Relaxed structures from a DFT study of the (32-51) twin boundary in hcp Hf

They can include metastable forms and reference structures, such as a clean host or a free molecule. Learned potentials proposed many of the starting structures, and made any amorphous part.

One form of the boundary (Hf158), relaxed in r2SCAN:
158
Lattice="10.2387 -9.4629 0 4.7491 9.4629 0 0 0 25.1625" pbc="T T T"
Hf 5.602 -3.912 0.2
Hf 13.05 -3.815 0.247
Hf 7.319 4.906 0.203
Hf 10.026 -4.46 0.358
Hf 9.691 -7.547 1.017
Hf 7.011 1.911 0.978
Hf 3.894 1.236 1.134
Hf 11.349 1.316 1.113
Hf 3.566 -1.836 1.433
Hf 7.986 -2.455 1.548
Hf 11.065 -1.752 1.455
Hf 5.252 7.008 1.534
Hf 9.38 3.375 2.242
Hf 4.945 3.963 2.245
Hf 7.666 -5.453 2.289
Hf 1.888 3.38 2.276
Hf 1.521 0.297 2.8
Hf 9.016 0.318 2.834
Hf 5.972 -0.318 2.858
Hf 13.467 -0.297 2.893
Hf 10.043 -3.963 3.447
Hf 13.099 -3.38 3.417
Hf 7.321 5.453 3.403
Hf 5.608 -3.375 3.45
Hf 7.001 2.455 4.144
Hf 9.736 -7.008 4.158
Hf 3.923 1.752 4.237
Hf 11.422 1.836 4.259
Hf 3.638 -1.316 4.579
Hf 11.093 -1.236 4.559
Hf 7.977 -1.911 4.714
Hf 5.297 7.547 4.676
Hf 4.962 4.46 5.335
Hf 1.937 3.815 5.446
Hf 7.669 -4.906 5.489
Hf 9.386 3.912 5.492
Hf 9.01 0.873 5.949
Hf 5.997 0.172 6.004
Hf 1.531 0.852 5.965
Hf 13.51 0.181 6.059
Hf 10.136 -3.449 6.406
Hf 13.201 -3.107 6.538
Hf 7.272 5.944 6.462
Hf 5.57 -2.943 7.039
Hf 9.8 -6.467 7.363
Hf 11.46 2.399 7.443
Hf 3.541 -0.669 7.547
Hf 3.942 2.428 7.522
Hf 7.031 2.892 7.494
Hf 11.066 -0.674 7.582
Hf 8.13 -1.453 7.657
Hf 5.337 7.958 7.651
Hf 12.235 -5.213 9.137
Hf 7.824 -4.671 9.137
Hf 10.302 -3.032 9.137
Hf 13.147 -2.141 9.137
Hf 5.963 0.324 9.137
Hf 13.483 0.783 9.137
Hf 8.98 1.07 9.137
Hf 1.576 1.168 9.137
Hf 9.504 4.068 9.137
Hf 5.067 5.052 9.137
Hf 7.863 6.404 9.137
Hf 8.13 -1.453 10.617
Hf 5.337 7.958 10.622
Hf 3.541 -0.669 10.726
Hf 11.066 -0.674 10.691
Hf 3.942 2.428 10.751
Hf 11.46 2.399 10.831
Hf 7.031 2.892 10.78
Hf 9.8 -6.467 10.911
Hf 5.57 -2.943 11.235
Hf 13.201 -3.107 11.736
Hf 7.272 5.944 11.812
Hf 10.136 -3.449 11.867
Hf 13.51 0.181 12.214
Hf 5.997 0.172 12.27
Hf 1.531 0.852 12.309
Hf 9.01 0.873 12.324
Hf 7.669 -4.906 12.785
Hf 1.937 3.815 12.828
Hf 9.386 3.912 12.781
Hf 4.962 4.46 12.939
Hf 7.977 -1.911 13.559
Hf 5.297 7.547 13.598
Hf 3.638 -1.316 13.695
Hf 11.093 -1.236 13.715
Hf 3.923 1.752 14.037
Hf 11.422 1.836 14.014
Hf 9.736 -7.008 14.116
Hf 7.001 2.455 14.13
Hf 10.043 -3.963 14.826
Hf 5.608 -3.375 14.823
Hf 13.099 -3.38 14.857
Hf 7.321 5.453 14.87
Hf 5.972 -0.318 15.416
Hf 13.467 -0.297 15.381
Hf 9.016 0.318 15.439
Hf 1.521 0.297 15.474
Hf 7.666 -5.453 15.985
Hf 1.888 3.38 15.998
Hf 9.38 3.375 16.032
Hf 4.945 3.963 16.028
Hf 7.986 -2.455 16.725
Hf 5.252 7.008 16.739
Hf 3.566 -1.836 16.841
Hf 11.065 -1.752 16.818
Hf 3.894 1.236 17.14
Hf 11.349 1.316 17.16
Hf 9.691 -7.547 17.257
Hf 7.011 1.911 17.295
Hf 10.026 -4.46 17.916
Hf 13.05 -3.815 18.027
Hf 5.602 -3.912 18.074
Hf 7.319 4.906 18.07
Hf 5.978 -0.873 18.53
Hf 13.456 -0.852 18.546
Hf 1.478 -0.181 18.64
Hf 8.991 -0.172 18.585
Hf 7.716 -5.944 19.043
Hf 4.852 3.449 18.987
Hf 1.787 3.107 19.119
Hf 9.417 2.943 19.62
Hf 5.188 6.467 19.944
Hf 3.528 -2.399 20.024
Hf 7.957 -2.892 20.075
Hf 11.046 -2.428 20.103
Hf 11.447 0.669 20.128
Hf 9.651 -7.958 20.232
Hf 3.922 0.674 20.164
Hf 6.858 1.453 20.238
Hf 7.125 -6.404 21.718
Hf 9.921 -5.052 21.718
Hf 5.484 -4.068 21.718
Hf 13.412 -1.168 21.718
Hf 6.007 -1.07 21.718
Hf 1.504 -0.783 21.718
Hf 9.025 -0.324 21.718
Hf 1.841 2.141 21.718
Hf 4.686 3.032 21.718
Hf 7.164 4.671 21.718
Hf 2.753 5.213 21.718
Hf 9.651 -7.958 23.204
Hf 6.858 1.453 23.198
Hf 11.046 -2.428 23.333
Hf 3.922 0.674 23.272
Hf 11.447 0.669 23.308
Hf 7.957 -2.892 23.361
Hf 3.528 -2.399 23.412
Hf 5.188 6.467 23.492
Hf 9.417 2.943 23.816
Hf 1.787 3.107 24.317
Hf 7.716 -5.944 24.393
Hf 4.852 3.449 24.449
Hf 1.478 -0.181 24.796
Hf 5.978 -0.873 24.906
Hf 13.456 -0.852 24.89
Hf 8.991 -0.172 24.851

The cleaved cell (Hf80, net moment 1.2 μB), relaxed in r2SCAN:
80
Lattice="7.4939 0 0 -2.7448 9.4629 0 0 0 38.473" pbc="T T F"
Hf -0.198 6.218 7.045
Hf 2.941 6.543 7.144
Hf 5.83 0.248 7.608
Hf 1.657 0.617 7.66
Hf 1.783 3.936 8.09
Hf 4.903 4.501 8.211
Hf 5.296 7.504 8.768
Hf 0.8 8.221 8.958
Hf 3.932 1.746 9.353
Hf -0.493 2.364 9.395
Hf -0.148 5.452 9.956
Hf 2.921 6.032 10.093
Hf 3.202 9.107 10.591
Hf 1.505 0.279 10.698
Hf 1.873 3.386 11.208
Hf 4.97 3.965 11.263
Hf 5.284 7.01 11.927
Hf 0.842 7.643 12.059
Hf 3.883 1.238 12.404
Hf -0.506 1.847 12.494
Hf -0.171 4.928 13.151
Hf 2.885 5.58 13.242
Hf 3.259 8.561 13.784
Hf -1.214 9.184 13.922
Hf 4.96 3.405 14.272
Hf 1.862 3.059 14.39
Hf 5.227 6.399 15.234
Hf 0.885 6.944 15.315
Hf 3.956 0.596 15.453
Hf 6.943 1.442 15.49
Hf 1.871 2.1 17.02
Hf 4.723 2.934 17.021
Hf -0.261 4.472 17.023
Hf 2.817 5.134 17.026
Hf 3.249 8.254 17.022
Hf -1.164 8.594 17.027
Hf 3.956 0.594 18.591
Hf 6.945 1.434 18.552
Hf 0.88 6.944 18.738
Hf 5.224 6.398 18.824
Hf 1.864 3.065 19.643
Hf 4.956 3.403 19.772
Hf -1.208 9.179 20.132
Hf 3.26 8.554 20.265
Hf 2.877 5.585 20.805
Hf -0.167 4.921 20.897
Hf -0.498 1.831 21.531
Hf 3.902 1.232 21.634
Hf 0.84 7.641 22.003
Hf 5.285 6.993 22.118
Hf 1.891 3.355 22.81
Hf 4.96 3.96 22.763
Hf 1.528 0.243 23.345
Hf 3.208 9.095 23.452
Hf 2.905 6.058 23.96
Hf -0.16 5.46 24.054
Hf -0.496 2.381 24.614
Hf 3.918 1.778 24.719
Hf 0.849 8.161 25.219
Hf 5.276 7.538 25.327
Hf 4.953 4.492 25.888
Hf 1.87 3.886 25.968
Hf 1.544 0.802 26.482
Hf 5.973 0.201 26.592
Hf 2.906 6.602 27.132
Hf -0.18 6.009 27.242
Hf -0.522 2.937 27.759
Hf 3.913 2.312 27.853
Hf 0.869 8.665 28.374
Hf -2.206 8.082 28.523
Hf 4.948 5.01 29.031
Hf 1.895 4.387 29.085
Hf 1.504 1.396 29.53
Hf 5.99 0.696 29.718
Hf 2.848 7.131 30.233
Hf -0.268 6.562 30.37
Hf 3.792 2.91 30.844
Hf -0.382 3.28 30.795
Hf 0.894 9.173 31.321
Hf -2.251 8.846 31.428
